Relaxed surfaces of AlTeI (Pnma)

Miller indices refer to the conventional cell with roughly a = 16.4 Å, b = 4.1 Å, c = 6.2 Å. A slab's termination, or an adsorbate's site, needn't be the most stable one. Unless it was free, the lattice is the bulk crystal's, which may come from another functional.

A (100) slab (4 Al, 4 I and 4 Te atoms), relaxed in r2SCAN+rVV10:
12
Lattice="4.1661 0 0 0 6.0009 0 0 0 29.0846" pbc="T T F"
I 3.125 4.396 7.118
Te 1.042 1.38 9.048
Al 3.125 5.729 9.227
Al 1.042 2.731 11.317
Te 3.125 4.382 11.498
I 1.042 1.371 13.411
I 3.125 4.63 15.674
Te 1.042 1.619 17.586
Al 3.125 3.27 17.768
Al 1.042 0.272 19.858
Te 3.125 4.62 20.036
I 1.042 1.605 21.966
